Relaxed point defects in GaInTe2 (P-3m1)

Each is one defect in a periodic cell, named by the atoms that it adds and removes. Nearby atoms may have rearranged, and its site needn't be the most stable one. Unless it was free, the lattice is the bulk crystal's, which may come from another functional.

Ga in place of one Te atom (Ga15In14Te27, charge +3), relaxed in r2SCAN+rVV10:
56
Lattice="8.3594 7.2395 0 -2.0899 10.8592 0 0 0 17.4821" pbc="T T T"
Te 0.033 12.042 1.602
Te 4.188 4.835 1.823
Te 4.25 12.055 1.837
Te 0.047 4.802 1.865
Te 6.327 8.412 1.879
Te 2.169 8.458 1.852
Te 6.328 15.672 1.859
Ga 0.049 9.729 2.932
Ga 2.051 13.228 2.854
Ga 0.117 2.348 2.957
Ga 6.282 5.984 3.062
Ga 2.102 6.057 3.069
Ga 4.242 9.659 3.094
Ga 6.31 13.266 3.061
In 1.91 13.132 5.515
In 0.084 10.059 5.6
In 0.334 2.154 5.65
In 6.279 5.9 5.679
In 2.05 6.103 5.685
In 4.315 9.691 5.708
In 6.349 13.272 5.674
Te 4.098 4.684 7.038
Te 6.475 15.795 7.027
Te 0.06 4.654 7.063
Te 6.431 8.353 7.068
Te 2.076 8.611 7.063
Te 4.097 12.181 7.055
Ga -0.116 12.057 8.529
Te 6.171 5.979 10.284
Te 2.009 6.078 10.281
Te 4.185 9.645 10.279
Te 6.197 13.273 10.303
Te -0.017 2.375 10.387
Te -0.068 9.718 10.362
Te 1.954 13.217 10.355
In -0.044 4.894 11.785
In 4.059 4.861 11.78
In 6.194 8.349 11.794
In 2.124 8.473 11.775
In 4.164 12.01 11.789
In 6.149 15.666 11.79
In -0.057 12.056 12.006
Ga -0.043 4.805 14.404
Ga 4.124 4.805 14.404
Ga 6.233 8.434 14.416
Ga 2.047 8.453 14.403
Ga 4.12 12.056 14.416
Ga 6.233 15.681 14.411
Ga -0.041 12.057 14.6
Te 2.024 6.037 15.608
Te 6.205 6.019 15.615
Te 4.126 9.647 15.631
Te 6.209 13.264 15.608
Te -0.096 2.43 15.678
Te -0.056 9.601 15.679
Te 2.067 13.292 15.691

Ga in place of one Te atom (Ga15In14Te27, charge -3), loosely relaxed in r2SCAN+rVV10:
56
Lattice="8.3594 7.2395 0 -2.0899 10.8592 0 0 0 17.4821" pbc="T T T"
Ga 0.053 12.02 1.181
Te 4.223 4.824 1.791
Te 0.042 4.864 1.811
Te 2.136 8.426 1.811
Te 6.322 8.45 1.805
Te 4.269 12.026 1.799
Te 6.268 15.639 1.818
Ga 0.385 2.213 2.694
Ga -0.012 10.035 2.726
Ga 1.808 13.038 2.684
Ga 2.136 6.033 2.974
Ga 6.278 6.034 2.972
Ga 4.213 9.63 2.979
Ga 6.295 13.253 3.024
In 0.068 2.382 5.364
In 0.026 9.665 5.381
In 2.101 13.235 5.361
In 2.125 6.026 5.59
In 6.293 6.019 5.588
In 4.213 9.641 5.595
In 6.298 13.253 5.631
Te 0.055 4.758 7.024
Te 4.223 4.761 7.013
Te 2.09 8.455 7.026
Te 6.355 8.456 7.012
Te 0.046 12.057 6.979
Te 4.175 12.065 7.04
Te 6.342 15.704 7.03
Te 2.045 6.049 10.447
Te 6.239 6.047 10.444
Te -0.013 2.407 10.487
Te -0.031 9.682 10.486
Te 4.145 9.677 10.494
Te 2.04 13.273 10.486
Te 6.216 13.291 10.491
In -0.026 4.834 11.928
In 4.15 4.848 11.925
In 6.248 8.447 11.939
In 2.06 8.449 11.959
In -0.018 12.073 12.004
In 4.137 12.088 11.973
In 6.244 15.717 11.955
Ga -0.036 4.826 14.547
Ga 4.141 4.816 14.548
Ga 2.023 8.48 14.59
Ga 6.262 8.457 14.558
Ga -0.017 12.087 14.638
Ga 4.128 12.092 14.591
Ga 6.278 15.734 14.584
Te -0.041 2.441 15.834
Te 2.034 6.041 15.775
Te 6.21 6.04 15.771
Te 4.153 9.659 15.779
Te 6.232 13.299 15.782
Te -0.045 9.71 15.919
Te 2.044 13.292 15.881

Ga in place of one Te atom (Ga15In14Te27, charge -2, atomic moments summing to 0.5 μB), relaxed in r2SCAN+rVV10:
56
Lattice="8.3594 7.2395 0 -2.0899 10.8592 0 0 0 17.4821" pbc="T T T"
Te 4.274 4.835 1.734
Te 2.165 8.378 1.74
Te 6.298 8.457 1.735
Te 4.303 12.013 1.727
Te 0.054 4.878 1.75
Ga 0.066 12.019 1.782
Te 6.261 15.625 1.751
Ga 0.2 2.332 2.708
Ga 0.022 9.767 2.728
Ga 2.028 13.161 2.702
Ga 2.167 5.999 2.952
Ga 6.309 6.057 2.954
Ga 4.205 9.627 2.95
Ga 6.304 13.25 2.989
In 0.032 2.411 5.362
In 0.049 9.588 5.376
In 2.185 13.267 5.362
In 2.154 6.009 5.568
In 6.316 6.03 5.572
In 4.226 9.641 5.566
In 6.309 13.253 5.6
Te 0.067 12.047 6.839
Te 0.068 4.772 6.998
Te 4.248 4.77 7.003
Te 2.128 8.437 7.002
Te 6.357 8.457 6.999
Te 4.205 12.052 7.026
Te 6.347 15.694 7.01
Te -0.042 2.422 10.488
Te 6.211 6.049 10.484
Te 2.028 6.056 10.478
Te -0.049 9.68 10.486
Te 4.132 9.675 10.513
Te 2.026 13.288 10.485
Te 6.205 13.296 10.51
In -0.045 4.837 11.952
In 4.125 4.844 11.955
In 2.039 8.461 11.967
In 6.238 8.459 11.962
In -0.039 12.08 11.978
In 4.115 12.094 11.973
In 6.228 15.721 11.965
Ga -0.047 4.835 14.57
Ga 4.115 4.831 14.578
Ga 2.024 8.482 14.592
Ga 6.247 8.467 14.581
Ga -0.038 12.089 14.604
Ga 4.115 12.092 14.588
Ga 6.232 15.734 14.587
Te -0.042 2.439 15.834
Te 2.013 6.052 15.799
Te 6.193 6.052 15.79
Te 4.133 9.673 15.789
Te 6.207 13.297 15.785
Te -0.067 9.702 15.875
Te 2.025 13.282 15.857

In in place of one Te atom (Ga14In15Te27, charge +1), relaxed in r2SCAN+rVV10:
56
Lattice="8.3594 7.2395 0 -2.0899 10.8592 0 0 0 17.4821" pbc="T T T"
Te 0.043 12.032 1.469
Te 0.055 4.819 1.731
Te 4.187 4.833 1.714
Te 2.178 8.444 1.74
Te 4.256 12.035 1.747
Te 6.305 15.656 1.71
Te 6.306 8.379 1.767
Ga 0.11 2.344 2.814
Ga 0.037 9.701 2.837
Ga 2.054 13.227 2.811
Ga 2.108 6.049 2.969
Ga 6.286 5.956 2.971
Ga 4.242 9.643 3.006
Ga 6.318 13.266 2.952
In 0.334 2.162 5.438
In 0.086 10.117 5.433
In 1.727 13.009 5.41
In 6.252 5.843 5.589
In 2.042 6.11 5.587
In 4.313 9.684 5.626
In 6.333 13.305 5.572
Te 4.055 12.195 6.93
Te 0.045 4.634 6.957
Te 4.05 4.623 6.951
Te 6.456 8.334 6.954
Te 2.048 8.623 6.974
Te 6.499 15.826 6.954
In -0.119 12.234 8.4
Te 6.203 6.036 10.393
Te 2.029 6.066 10.403
Te 4.148 9.669 10.392
Te 6.212 13.302 10.406
Te -0.06 9.689 10.523
Te -0.074 2.449 10.612
Te 2.05 13.279 10.559
In 4.116 4.909 11.912
In -0.045 4.952 11.936
In 6.151 8.394 11.934
In 2.104 8.463 11.902
In 4.212 12.029 11.927
In 6.161 15.686 11.911
In -0.037 12.078 12.061
Ga -0.034 4.861 14.542
Ga 4.15 4.86 14.53
Ga 6.212 8.449 14.545
Ga 2.075 8.456 14.524
Ga 4.175 12.062 14.542
Ga 6.217 15.693 14.528
Ga -0.032 12.074 14.644
Te 2.081 13.305 15.746
Te -0.08 2.446 15.754
Te 6.223 6.048 15.77
Te 2.045 6.057 15.761
Te -0.048 9.623 15.752
Te 4.128 9.667 15.782
Te 6.223 13.296 15.77

In in place of one Te atom (Ga14In15Te27, charge +3), relaxed in r2SCAN+rVV10:
56
Lattice="8.3594 7.2395 0 -2.0899 10.8592 0 0 0 17.4821" pbc="T T T"
Te 0.016 12.064 1.593
Te 4.178 4.838 1.803
Te 2.16 8.45 1.807
Te 4.225 12.07 1.828
Te 6.301 15.67 1.808
Te 0.019 4.817 1.85
Te 6.297 8.44 1.853
Ga 0.094 2.36 2.938
Ga 0.032 9.725 2.855
Ga 2.032 13.24 2.858
Ga 6.276 6.008 3.029
Ga 2.091 6.055 3.048
Ga 4.204 9.673 3.079
Ga 6.285 13.282 3.065
In 0.055 9.701 5.503
In 2.027 13.252 5.511
In 0.146 2.304 5.612
In 6.275 5.944 5.642
In 2.056 6.081 5.662
In 4.27 9.694 5.694
In 6.309 13.285 5.679
Te 0.038 4.729 7.109
Te 4.116 4.748 7.08
Te 6.382 8.37 7.094
Te 2.08 8.567 7.102
Te 4.096 12.163 7.095
Te 6.402 15.78 7.091
In -0.086 12.106 8.304
Te 6.196 6.002 10.324
Te 2.032 6.084 10.322
Te 4.197 9.662 10.315
Te 6.219 13.287 10.337
Te 0.008 2.396 10.427
Te -0.051 9.73 10.401
Te 1.979 13.232 10.413
In -0.026 4.913 11.822
In 4.088 4.878 11.817
In 6.212 8.376 11.823
In 2.135 8.484 11.806
In 4.193 12.026 11.827
In 6.17 15.679 11.825
In -0.041 12.064 12.028
Ga -0.025 4.823 14.442
Ga 4.146 4.818 14.441
Ga 6.255 8.446 14.448
Ga 2.062 8.464 14.434
Ga 6.251 15.695 14.448
Ga 4.145 12.067 14.454
Ga -0.028 12.065 14.614
Te 2.046 6.049 15.639
Te 6.224 6.033 15.647
Te 6.229 13.28 15.646
Te -0.073 2.443 15.703
Te -0.036 9.617 15.709
Te 4.144 9.653 15.658
Te 2.081 13.298 15.71

In in place of one Te atom (Ga14In15Te27, charge -1), relaxed in r2SCAN+rVV10:
56
Lattice="8.3594 7.2395 0 -2.0899 10.8592 0 0 0 17.4821" pbc="T T T"
Te 0.009 4.94 1.743
Te 4.288 4.875 1.739
Te 2.133 8.339 1.746
Te 6.225 8.497 1.734
Te 4.293 12.013 1.711
Te 6.18 15.613 1.74
In 0.012 12.053 2.101
Ga -0.027 2.484 2.802
Ga -0.029 9.566 2.778
Ga 2.18 13.28 2.78
Ga 2.152 5.974 2.976
Ga 6.293 6.113 2.989
Ga 4.135 9.644 2.967
Ga 6.256 13.267 3.011
In -0.056 2.466 5.436
In 0.006 9.547 5.42
In 2.207 13.312 5.42
In 2.125 6.011 5.588
In 6.286 6.068 5.604
In 4.179 9.66 5.582
In 6.265 13.271 5.62
Te 0.035 12.061 6.784
Te 0.031 4.818 7.039
Te 4.222 4.799 7.039
Te 2.097 8.441 7.027
Te 6.296 8.486 7.046
Te 6.296 15.707 7.045
Te 4.18 12.057 7.068
Te -0.015 2.409 10.451
Te 2.075 6.037 10.482
Te 6.25 6.035 10.483
Te -0.019 9.655 10.452
Te 4.16 9.652 10.472
Te 2.068 13.271 10.452
Te 6.251 13.276 10.484
In -0.007 4.815 11.926
In 4.169 4.814 11.931
In 2.073 8.455 11.929
In 6.266 8.456 11.928
In -0.01 12.064 11.913
In 4.157 12.068 11.929
In 6.269 15.694 11.932
Ga -0.007 4.825 14.539
Ga 4.166 4.825 14.545
Ga 2.082 8.448 14.542
Ga 6.264 8.454 14.542
Ga -0.01 12.067 14.529
Ga 4.169 12.072 14.543
Ga 6.27 15.691 14.545
Te -0.013 2.415 15.786
Te 2.066 6.036 15.771
Te 6.249 6.041 15.763
Te -0.018 9.671 15.787
Te 4.154 9.662 15.769
Te 2.053 13.271 15.788
Te 6.249 13.276 15.77

In in place of one Te atom (Ga14In15Te27, charge -3), loosely relaxed in r2SCAN+rVV10:
56
Lattice="8.3594 7.2395 0 -2.0899 10.8592 0 0 0 17.4821" pbc="T T T"
In 0.057 12.026 1.113
Te 4.251 4.842 1.8
Te 0.035 4.904 1.818
Te 2.134 8.392 1.816
Te 6.288 8.466 1.812
Te 4.301 12.015 1.803
Te 6.228 15.614 1.826
Ga 0.285 2.287 2.737
Ga 1.918 13.092 2.735
Ga -0.027 9.914 2.765
Ga 2.152 6.015 2.994
Ga 6.283 6.06 2.999
Ga 4.184 9.627 2.995
Ga 6.292 13.252 3.056
In 0.042 2.401 5.403
In 0.02 9.626 5.419
In 2.131 13.246 5.409
In 2.13 6.022 5.61
In 6.294 6.022 5.616
In 4.207 9.639 5.612
In 6.291 13.25 5.663
Te 4.223 4.769 7.048
Te 6.345 8.457 7.038
Te 0.043 12.051 6.96
Te 0.057 4.771 7.051
Te 2.098 8.448 7.051
Te 4.181 12.049 7.079
Te 6.331 15.696 7.064
Te 2.043 6.042 10.408
Te 6.239 6.05 10.406
Te -0.015 2.411 10.475
Te -0.025 9.677 10.479
Te 4.151 9.683 10.459
Te 2.049 13.275 10.478
Te 6.216 13.289 10.474
In -0.019 4.842 11.91
In 4.151 4.864 11.9
In 2.08 8.437 11.934
In 6.241 8.442 11.913
In 6.234 15.717 11.929
In -0.016 12.074 11.981
In 4.144 12.081 11.958
Ga -0.029 4.838 14.53
Ga 4.139 4.821 14.526
Ga 6.259 8.457 14.534
Ga 2.032 8.471 14.568
Ga -0.011 12.089 14.612
Ga 4.131 12.087 14.579
Ga 6.266 15.735 14.555
Te 6.203 6.041 15.748
Te -0.036 2.444 15.808
Te 2.04 6.04 15.766
Te 4.158 9.654 15.763
Te 6.234 13.303 15.762
Te -0.049 9.708 15.894
Te 2.045 13.291 15.872

In in place of one Te atom (Ga14In15Te27, charge +2, atomic moments summing to 0.6 μB), relaxed in r2SCAN+rVV10:
56
Lattice="8.3594 7.2395 0 -2.0899 10.8592 0 0 0 17.4821" pbc="T T T"
Te 0.042 12.038 1.503
Te 4.19 4.827 1.74
Te 6.314 15.655 1.739
Te 0.047 4.811 1.757
Te 2.181 8.442 1.757
Te 6.313 8.395 1.786
Te 4.247 12.038 1.759
Ga 0.112 2.346 2.833
Ga 0.045 9.705 2.821
Ga 2.055 13.223 2.805
Ga 2.103 6.045 2.987
Ga 6.29 5.968 2.982
Ga 4.241 9.647 3.023
Ga 6.31 13.26 2.97
In 1.798 13.038 5.444
In 0.281 2.193 5.495
In 0.111 10.041 5.457
In 6.265 5.869 5.6
In 2.047 6.094 5.603
In 4.316 9.683 5.644
In 6.332 13.295 5.588
Te 4.074 4.642 6.965
Te 0.043 4.66 6.996
Te 6.438 8.331 7
Te 2.074 8.597 7.002
Te 4.079 12.186 6.971
Te 6.489 15.818 6.96
In -0.112 12.207 8.404
Te 6.192 6.028 10.373
Te 2.022 6.08 10.379
Te 4.16 9.668 10.373
Te 6.21 13.302 10.396
Te -0.061 9.705 10.485
Te 2.019 13.269 10.519
Te -0.053 2.436 10.555
In -0.041 4.946 11.909
In 4.096 4.911 11.892
In 6.164 8.386 11.905
In 2.111 8.475 11.88
In 4.203 12.026 11.904
In 6.156 15.691 11.893
In -0.046 12.075 12.059
Ga -0.037 4.854 14.523
Ga 4.14 4.852 14.513
Ga 2.062 8.468 14.507
Ga 6.218 8.451 14.523
Ga 4.153 12.069 14.523
Ga 6.224 15.699 14.514
Ga -0.036 12.074 14.646
Te -0.086 2.449 15.745
Te 6.215 6.047 15.741
Te 2.038 6.064 15.733
Te 2.073 13.311 15.748
Te 6.215 13.294 15.74
Te -0.051 9.628 15.755
Te 4.126 9.669 15.752

In in place of one Te atom (Ga14In15Te27, charge -2, atomic moments summing to 0.5 μB), relaxed in r2SCAN+rVV10:
56
Lattice="8.3594 7.2395 0 -2.0899 10.8592 0 0 0 17.4821" pbc="T T T"
In 0.062 12.021 1.554
Te 4.301 4.854 1.745
Te 4.334 11.997 1.732
Te 0.042 4.924 1.763
Te 2.159 8.338 1.758
Te 6.265 8.475 1.751
Te 6.22 15.596 1.763
Ga 0.137 2.387 2.724
Ga -0.001 9.691 2.737
Ga 2.1 13.189 2.716
Ga 2.18 5.973 2.97
Ga 6.313 6.082 2.974
Ga 4.171 9.625 2.962
Ga 6.294 13.247 3.022
In 0.008 2.429 5.375
In 0.036 9.575 5.384
In 2.199 13.276 5.373
In 2.149 6.003 5.586
In 6.311 6.039 5.592
In 4.213 9.643 5.579
In 6.301 13.252 5.631
Te 0.06 12.051 6.814
Te 0.064 4.777 7.028
Te 4.247 4.773 7.024
Te 2.116 8.436 7.015
Te 6.346 8.468 7.019
Te 6.338 15.699 7.033
Te 4.196 12.047 7.053
Te -0.034 2.417 10.479
Te 6.22 6.048 10.477
Te 2.038 6.055 10.473
Te -0.043 9.683 10.48
Te 4.134 9.675 10.498
Te 2.032 13.282 10.483
Te 6.21 13.294 10.505
In -0.037 4.834 11.94
In 4.135 4.842 11.946
In 6.239 8.459 11.949
In 2.047 8.462 11.959
In -0.035 12.079 11.974
In 4.123 12.087 11.968
In 6.236 15.719 11.957
Ga -0.041 4.841 14.557
Ga 4.125 4.831 14.568
Ga 2.039 8.476 14.585
Ga 6.246 8.467 14.568
Ga -0.034 12.088 14.601
Ga 4.124 12.09 14.586
Ga 6.239 15.726 14.58
Te -0.044 2.444 15.825
Te 2.025 6.049 15.793
Te 6.201 6.053 15.783
Te 4.14 9.671 15.792
Te 6.217 13.297 15.787
Te -0.058 9.695 15.865
Te 2.029 13.286 15.856

Ga in place of one Te atom (Ga33In32Te63, charge -1), relaxed in r2SCAN+rVV10:
128
Lattice="16.7189 0 0 8.3594 14.479 0 0 0 17.4821" pbc="T T T"
Te 6.344 1.198 1.707
Te 10.471 1.212 1.744
Te 14.602 1.208 1.706
Te 12.557 4.824 1.75
Te 4.227 4.868 1.709
Te 16.714 4.867 1.722
Te 6.29 8.446 1.744
Te 14.645 8.44 1.748
Te 18.825 8.44 1.746
Te 8.343 12.019 1.709
Te 12.578 12.019 1.718
Te 16.737 12.061 1.748
Te 20.912 12.063 1.746
Te 8.375 4.822 1.756
Te 10.466 8.447 1.751
Ga 2.121 1.207 2.195
Ga 4.161 2.383 2.782
Ga 16.794 2.381 2.78
Ga 10.458 13.327 2.77
Ga 18.834 6.011 2.95
Ga 14.627 13.277 2.947
Ga 23.016 13.287 2.944
Ga 8.379 2.397 2.962
Ga 12.563 2.404 2.961
Ga 6.277 6.041 2.963
Ga 10.468 6.034 2.961
Ga 14.658 6.038 2.962
Ga 16.735 9.647 2.961
Ga 8.365 9.658 2.963
Ga 12.566 9.656 2.962
Ga 20.917 9.65 2.96
Ga 18.824 13.277 2.96
In 4.236 2.422 5.423
In 16.723 2.426 5.423
In 10.467 13.246 5.413
In 8.371 2.4 5.569
In 12.576 2.408 5.567
In 6.278 6.023 5.57
In 10.471 6.031 5.57
In 14.672 6.022 5.567
In 18.839 6.006 5.56
In 16.735 9.641 5.568
In 8.375 9.671 5.569
In 12.557 9.661 5.568
In 20.928 9.653 5.567
In 14.621 13.278 5.557
In 18.824 13.279 5.567
In 23.029 13.288 5.555
Te 2.116 1.202 6.881
Te 6.273 1.208 7.011
Te 10.472 1.21 7.021
Te 14.671 1.217 7.007
Te 4.198 4.793 7.012
Te 8.375 4.82 7.016
Te 12.565 4.827 7.017
Te 16.748 4.797 7.009
Te 6.291 8.439 7.021
Te 10.46 8.448 7.018
Te 14.639 8.44 7.021
Te 18.832 8.434 7.005
Te 8.398 12.085 7.006
Te 12.525 12.076 7.004
Te 16.722 12.065 7.002
Te 20.923 12.076 7.004
Te 4.177 2.413 10.443
Te 16.721 2.413 10.444
Te 10.449 6.033 10.448
Te 10.448 13.274 10.441
Te 8.352 2.411 10.457
Te 12.541 2.412 10.455
Te 6.263 6.03 10.458
Te 14.631 6.031 10.454
Te 18.808 6.029 10.456
Te 8.359 9.658 10.455
Te 12.538 9.657 10.455
Te 16.718 9.652 10.452
Te 20.898 9.653 10.452
Te 14.622 13.275 10.459
Te 18.808 13.273 10.451
Te 22.992 13.276 10.458
In 2.086 1.205 11.899
In 6.254 1.21 11.914
In 10.444 1.208 11.907
In 14.634 1.212 11.912
In 4.172 4.815 11.913
In 8.356 4.827 11.906
In 12.534 4.827 11.906
In 16.716 4.817 11.911
In 6.267 8.446 11.906
In 10.445 8.445 11.906
In 14.623 8.445 11.906
In 18.805 8.444 11.907
In 8.364 12.073 11.911
In 12.524 12.071 11.912
In 16.714 12.067 11.906
In 20.896 12.067 11.906
Ga 2.085 1.209 14.509
Ga 6.257 1.207 14.525
Ga 10.445 1.209 14.514
Ga 14.632 1.21 14.524
Ga 4.171 4.819 14.525
Ga 8.356 4.828 14.512
Ga 12.534 4.828 14.513
Ga 16.717 4.82 14.523
Ga 6.265 8.447 14.513
Ga 10.444 8.446 14.513
Ga 14.624 8.446 14.514
Ga 18.805 8.447 14.514
Ga 8.358 12.073 14.523
Ga 12.53 12.071 14.524
Ga 16.714 12.064 14.513
Ga 20.893 12.067 14.513
Te 8.355 2.417 15.737
Te 12.534 2.418 15.738
Te 6.266 6.034 15.736
Te 10.444 6.035 15.738
Te 14.623 6.034 15.738
Te 18.803 6.036 15.742
Te 8.355 9.653 15.737
Te 12.533 9.652 15.737
Te 16.714 9.653 15.74
Te 20.894 9.656 15.739
Te 14.626 13.272 15.741
Te 18.802 13.275 15.737
Te 22.981 13.274 15.74
Te 4.162 2.407 15.765
Te 16.727 2.408 15.764
Te 10.444 13.29 15.76
